Relaxed surfaces of GaLuCs2O4 (P1)

Miller indices refer to the conventional cell with roughly a = 6.2 Å, b = 6.2 Å, c = 31.9 Å, alpha = 95.5°, beta = 89.9°, gamma = 120.2°. A slab's termination, or an adsorbate's site, needn't be the most stable one. Unless it was free, the lattice is the bulk crystal's, which may come from another functional.

A (001) slab (24 Cs, 12 Ga, 12 Lu and 48 O atoms), relaxed in r2SCAN with the first 68 atoms held:
96
Lattice="6.1753 0 0 0.0332 10.695 0 0 0 48.1248" pbc="T T F"
O 5.859 0.203 12.408
O 2.788 5.55 12.408
Cs 0.086 3.496 13.71
Cs 3.19 8.844 13.71
Ga 3.131 5.32 14.19
Ga 0.06 10.668 14.19
O 1.617 0.751 14.692
O 3.202 3.546 14.667
O 4.721 6.098 14.692
O 0.13 8.893 14.667
O 4.837 0.781 15.128
O 1.766 6.128 15.128
Lu 3.124 1.751 15.67
Lu 0.053 7.098 15.67
Cs 3.267 5.255 17.514
Cs 0.196 10.602 17.514
O 2.88 1.889 17.746
O 5.984 7.237 17.746
Cs 0.108 3.523 19.362
Cs 3.212 8.87 19.362
Ga 3.129 1.772 19.553
Ga 0.058 7.12 19.553
O 4.655 0.885 20.079
O 1.584 6.233 20.079
O 3.215 3.446 20.327
O 0.144 8.793 20.327
O 1.714 0.91 20.37
O 4.819 6.258 20.37
Lu 3.137 5.341 21.089
Lu 0.066 10.688 21.089
Cs 3.19 1.777 22.911
Cs 0.119 7.125 22.911
O 6.02 0.043 23.17
O 2.949 5.39 23.17
Cs 0.068 3.575 24.81
Cs 3.172 8.923 24.81
Ga 0.021 0.019 24.987
Ga 3.125 5.367 24.987
O 1.551 0.855 25.585
O 4.655 6.202 25.585
O 3.162 3.662 25.684
O 0.091 9.009 25.684
O 4.786 0.873 25.814
O 1.715 6.221 25.814
Lu 3.109 1.797 26.525
Lu 0.038 7.144 26.525
Cs 0.107 0.021 28.342
Cs 3.211 5.368 28.342
O 2.935 1.784 28.609
O 6.039 7.132 28.609
Cs 0.115 3.605 30.209
Cs 3.219 8.952 30.209
Ga 3.147 1.826 30.422
Ga 0.076 7.173 30.422
O 4.649 0.938 31.014
O 1.578 6.285 31.014
O 3.288 3.548 31.071
O 0.217 8.895 31.071
O 1.707 1.064 31.294
O 4.811 6.412 31.294
Lu 0.06 0.042 31.966
Lu 3.164 5.39 31.966
Cs 3.295 1.921 33.729
Cs 0.224 7.269 33.729
O 2.945 5.26 34.037
O 6.049 10.607 34.037
Cs 0.185 3.718 34.977
Cs 3.289 9.065 34.977
Cs 3.347 2.142 8.13
O 1.82 4.651 9.417
O 4.401 10.45 9.538
O 0.809 1.884 9.723
Ga 0.429 3.631 9.795
Ga 3.339 9.056 9.858
O 4.002 7.436 10.064
O 1.654 9.358 10.306
Lu 0.086 0.057 10.422
O 4.987 4.101 10.351
Lu 3.405 5.486 10.479
Cs 0.223 7.149 11.992
Cs 3.198 1.751 12.104
Ga 3.28 5.404 35.859
Ga 0.154 10.689 35.885
O 4.688 6.584 36.04
O 1.403 1.27 36.264
O 3.785 3.719 36.442
O 0.71 9.036 36.475
O 4.667 0.424 36.649
O 1.77 5.931 36.776
Lu 3.216 1.842 37.161
Lu 0.127 7.17 37.238
Cs 3.418 9.154 38.885
O 5.518 7.265 39.102
O 3.064 1.806 39.161
Cs 0.153 1.288 39.261
Cs 3.494 5.034 39.272

A (001) slab (12 Cs, 6 Ga, 6 Lu and 24 O atoms), relaxed in r2SCAN with the first 32 atoms held:
48
Lattice="6.1666 0 0 3.0754 5.355 0 0 0 46.3613" pbc="T T F"
Cs 6.239 0.162 13.1
O 2.799 1.51 13.68
Cs 6.33 3.762 14.396
Ga 3.293 1.914 15.445
O 3.248 3.757 15.577
O 5.052 1.371 15.66
O 2.134 1.015 16.565
Lu 0.234 0.162 16.671
Cs 6.319 3.662 18.247
O 8.908 5.181 18.613
Cs 3.177 1.816 19.915
Ga 0.037 0.01 20.396
O 6.321 1.776 20.898
O 4.686 4.542 20.872
O 7.899 4.584 21.334
Lu 6.204 3.581 21.876
Cs 0.161 0.095 23.719
O 5.963 3.438 23.951
Cs 3.165 1.848 25.568
Ga 6.188 3.596 25.758
O 7.717 4.478 26.285
O 4.78 4.504 26.532
O 6.231 1.94 26.576
Lu 0.022 0.025 27.294
Cs 6.214 3.651 29.117
O 9.128 5.241 29.375
Cs 3.1 1.839 31.015
Ga 6.16 0.028 31.192
O 6.198 1.77 31.791
O 4.566 4.566 31.89
O 7.793 4.585 32.019
Lu 6.157 3.591 32.73
Cs 2.729 2.29 8.145
O 6.315 3.299 8.613
Cs 5.881 0.462 9.482
Ga 6.143 3.854 10.36
O 2.71 0.34 10.489
O 4.858 2.824 11.236
O 7.792 3.492 11.184
Lu 3.008 2.027 11.704
Cs 0.04 0.065 34.483
O 6.086 3.491 34.828
Cs 3.089 1.808 36.402
Ga 6.151 3.57 36.657
O 7.668 4.46 37.225
O 6.169 1.85 37.334
O 4.663 4.461 37.295
Lu 6.157 0.003 38.088

A (1-11) slab (24 Cs, 12 Ga, 12 Lu and 48 O atoms), relaxed in r2SCAN with the first 45 atoms held:
96
Lattice="6.1666 0 0 -0.0385 31.9457 0 0 0 29.1855" pbc="T T F"
Cs 3.198 30.32 12.227
O 1.588 21.976 12.298
O 4.527 22.102 12.264
Cs 6.103 14.023 12.418
O 5.875 8.509 12.509
O 1.961 6.526 12.593
Lu 3.059 26.76 12.559
Lu 6.124 10.537 12.663
O 2.922 24.676 12.654
O 1.464 16.798 12.794
O 4.689 16.755 12.919
Ga 3.031 22.887 12.998
Ga 0.202 6.8 13.109
O 1.862 11.153 13.23
Cs 3.072 19.561 13.448
Cs 0.086 2.347 13.511
O 3.23 1.366 13.582
O 3.033 13.87 13.803
Lu 3.03 15.957 13.824
O 4.775 11.404 13.997
Cs 0.036 28.68 14.177
Ga 3.067 12.062 14.304
O 3.102 27.688 14.381
Cs 3.239 8.05 14.828
O 3.068 22.487 14.796
Cs 6.137 23.265 14.778
O 0.157 6.875 14.955
Cs 3.228 4.212 15.159
Cs 6.135 17.906 15.438
Lu 3.113 0.597 15.485
O 2.833 30.464 15.576
O 2.964 16.841 15.674
Ga 3.059 28.686 15.935
O 2.644 11.953 16.104
Cs 6.072 13.181 16.088
O 1.595 1.702 16.328
O 4.808 1.248 16.421
Cs 0.057 9.534 16.427
Cs 3.084 25.355 16.366
O 5.817 4.018 16.71
Lu 3.027 21.757 16.711
Lu 0.218 5.985 16.826
O 2.951 19.669 16.787
O 1.65 28.019 16.924
O 4.587 28.261 16.87
Cs 3.15 1.104 8.16
O 0.225 0.978 8.404
Cs 3.07 22.152 9.283
O 0.007 22.104 9.511
Cs 0.052 7.316 9.623
Cs 0.108 3.505 9.723
O 3.639 6.446 9.844
Lu 0.076 0.049 10.159
O 5.82 29.896 10.418
Cs 3.08 12.517 10.75
Cs 0.099 24.64 10.864
Ga 6.125 28.272 10.944
O 5.659 11.521 10.952
O 1.819 0.56 11.13
O 4.768 1.157 11.108
Cs 3.133 8.897 11.114
O 2.696 3.407 11.34
Lu 6.121 21.221 11.289
Lu 3.366 5.382 11.538
O 6.012 19.104 11.487
O 1.52 27.605 11.459
O 4.819 27.266 11.614
Ga 3.134 1.689 11.747
Ga 6.124 17.542 12.205
O 5.199 5.489 12.563
Ga -0.001 2.315 16.697
Ga 3.076 17.89 17.221
O 2.2 6.209 17.42
O 4.717 22.452 17.677
O 1.454 22.668 17.702
Cs 0.168 30.79 17.742
O 2.814 9.126 17.831
O 5.074 7.158 17.928
O 5.945 25.259 17.872
Lu -0.033 27.395 17.936
Ga 3.338 7.434 17.982
Lu 3.024 11.177 17.991
O 4.692 17.425 17.96
Ga 6.095 23.527 17.966
Cs 3.082 14.696 18.132
O 1.735 17.366 18.365
O 4.92 11.849 18.485
Cs 0.067 20.079 18.978
O 1.652 12.116 19.209
Lu 6.141 16.688 19.246
Ga 0.034 12.798 19.282
O 5.978 14.547 19.322
O 0.02 28.487 19.591
Cs 3.087 28.613 19.803
O 5.928 17.823 20.857
Cs 3.075 17.977 21.222

A (010) slab (24 Cs, 12 Ga, 12 Lu and 48 O atoms), relaxed in r2SCAN with the first 43 atoms held:
96
Lattice="6.1753 0 0 0.0209 31.9407 0 0 0 28.8783" pbc="T T F"
O 1.551 10.353 12.129
O 4.786 10.582 12.136
Cs 0.163 2.226 12.178
Lu 3.178 22.025 12.447
Lu 0.033 5.789 12.488
O 4.649 15.758 12.647
O 1.707 16.05 12.552
O 2.724 24.014 12.641
O 1.964 26.918 12.631
O 6.02 7.863 12.669
Ga 0.021 9.666 12.893
O 1.443 20.949 12.878
Ga 3.321 25.743 13.062
Cs 0.107 13.001 13.263
Cs 3.178 30.192 13.505
Lu 0.06 16.604 13.642
O 0.118 31.148 13.562
O 4.675 21.332 13.714
O 6.016 18.649 14
Cs 3.179 3.872 14.103
Ga 0.114 20.503 14.088
O 0.111 4.822 14.286
Cs 0.261 24.511 14.648
Cs 3.139 9.292 14.654
O 0.058 10.171 14.664
O 3.726 25.758 14.87
Cs 0.168 28.334 15.114
Cs 3.186 14.661 15.222
O 0.183 15.512 15.374
Lu 0.02 0.006 15.457
O 5.951 2.085 15.548
Cs 3.256 19.412 15.637
O 0.636 20.933 15.816
Ga 0.025 3.868 15.864
Cs 0.086 7.206 16.231
Cs 3.269 23.034 16.208
O 4.709 30.864 16.342
O 1.754 31.301 16.361
Lu 6.18 10.799 16.611
O 2.775 28.533 16.634
Lu 3.349 26.567 16.742
O 1.551 4.293 16.804
O 4.785 4.584 16.812
Cs 0.061 31.37 8.157
O 3.274 31.543 8.394
Cs 0.056 10.437 9.177
O 3.178 10.533 9.384
Cs 3.277 25.181 9.522
O 0.742 26.148 9.707
Cs 3.156 29.023 9.694
Lu 3.163 0.551 10.142
Cs 0.018 20.188 10.321
O 2.789 2.652 10.414
O 3.788 21.38 10.615
Cs 3.281 7.93 10.731
Ga 3.092 4.296 10.884
Cs 0.129 23.695 10.995
O 4.934 0.041 11.065
O 1.733 31.403 11.148
Lu 3.114 11.335 11.198
O 5.854 29.145 11.241
O 4.659 4.955 11.39
Lu 0.287 27.147 11.401
O 1.788 5.34 11.497
O 2.928 13.434 11.554
Ga 0.076 30.855 11.72
Ga 3.113 15.08 12.048
Cs 3.23 18.646 11.977
O 4.925 25.963 12.191
O 5.889 12.828 16.619
Ga 3.11 30.239 16.676
Ga 6.168 14.601 16.992
O 1.77 10.205 17.534
O 1.898 25.342 17.541
O 4.664 9.786 17.605
O 5.216 26.461 17.638
Cs 3.296 1.786 17.7
O 4.65 15.327 17.731
Cs 0.057 17.874 17.666
Lu 0.097 21.461 17.745
O 5.806 23.472 17.723
Lu 3.101 5.192 17.839
O 2.819 7.32 17.771
Ga 3.076 9.043 17.849
Ga 0.179 25.15 17.875
O 1.436 14.993 18.045
O 4.503 20.449 18.112
Cs 3.355 12.489 18.848
O 2.994 18.016 18.946
Ga 3.064 19.775 18.917
O 1.611 20.754 18.944
Lu 3.09 15.888 18.961
O 3.199 4.121 19.504
Cs 0.045 4.024 19.728
O 3.395 14.841 20.619
Cs 0.05 14.767 21.006

A (10-1) slab (24 Cs, 12 Ga, 12 Lu and 48 O atoms), relaxed in r2SCAN with the first 38 atoms held:
96
Lattice="6.1832 0 0 -0.0175 31.9466 0 0 0 29.0449" pbc="T T F"
Lu 0.032 11.99 12.249
Lu 3.106 27.81 12.557
Cs 0.056 8.408 12.733
O 1.591 0.117 12.787
O 4.561 0.146 12.816
Cs 3.187 24.246 12.82
O 6.18 3.239 12.991
Ga 0.021 5.065 13.061
Cs 3.325 20.596 13.136
O 5.874 22.299 13.106
Lu -0.001 1.208 13.503
O 0.062 16.649 13.497
Cs 3.193 15.858 13.667
Cs -0.005 29.564 14.049
Cs 3.144 10.49 14.247
O 0.075 11.498 14.23
Cs 0.076 25.744 14.541
O 2.895 27.937 14.628
O 0.02 5.787 14.755
O 6.045 19.843 14.844
Ga 0.1 21.704 14.812
Cs 3.118 5.083 14.919
Lu 0.084 17.799 15.2
O 1.85 22.07 15.296
O 0.021 0.89 15.52
Cs 3.067 31.413 15.548
Cs 0.089 14.204 15.658
O 2.991 25.163 15.77
O 6.159 9.038 16.002
Ga 0.045 10.861 15.961
O 5.102 22.464 16.024
O 1.795 17.234 16.181
Ga 3.094 26.988 16.199
O 4.736 17.026 16.326
Lu 0.028 6.991 16.422
Lu 3.195 23.223 16.398
O 1.535 11.557 16.792
O 4.772 11.654 16.765
Cs 0.096 15.959 7.873
O 3.099 15.928 8.228
Cs 0.005 4.961 9.356
O 3.059 5.136 9.583
O 2.763 19.129 9.75
Lu 3.13 17.025 9.874
Ga 3.144 20.835 9.927
Cs 3.417 13.623 9.98
O 4.819 21.33 10.17
O 5.819 24.548 10.639
O 1.937 21.871 10.728
O 4.907 16.526 10.828
O 2.798 8.507 11.046
Ga 3.103 10.219 11.036
Lu 3.096 6.386 11.132
O 1.682 16.146 11.098
Lu 0.011 22.578 11.071
O 4.711 10.908 11.311
Cs 0.18 19.016 11.276
Ga 0.026 26.118 11.298
O 1.83 11.411 11.381
Cs 3.071 2.949 11.454
O 3.039 29.655 11.692
Ga 0.053 15.763 11.844
O 1.657 26.526 11.825
O 4.78 5.826 12.193
O 5.852 14.004 12.159
O 4.948 26.962 12.208
O 1.586 5.684 12.334
Ga 3.07 31.297 12.263
Ga 3.182 16.292 16.793
Cs 3.422 19.842 16.809
O 4.838 27.135 16.807
O 6.052 30.29 16.937
Ga 0.045 0.136 17.211
Cs 0.049 3.434 17.24
O 3.014 14.623 17.217
O 1.701 6.462 17.531
O 1.856 27.392 17.493
O 4.605 6.4 17.598
Lu 3.134 12.53 17.664
Lu 0.002 28.398 17.774
O 1.614 0.688 17.985
Ga 3.123 5.544 18.08
O 4.85 0.857 18.179
Cs 3.18 9.151 18.191
Cs 0.418 24.988 18.182
O 2.601 22.816 18.298
Cs 0.374 21.378 18.408
O 3.068 3.842 18.455
Lu 3.135 1.723 18.933
O 3.176 11.806 19.508
Cs 3.279 30.283 19.513
Cs 0.048 11.671 19.709
O 5.597 28.216 19.688
Cs 3.499 26.584 19.829
O 3.055 0.949 20.757
Cs 0.099 0.571 20.968
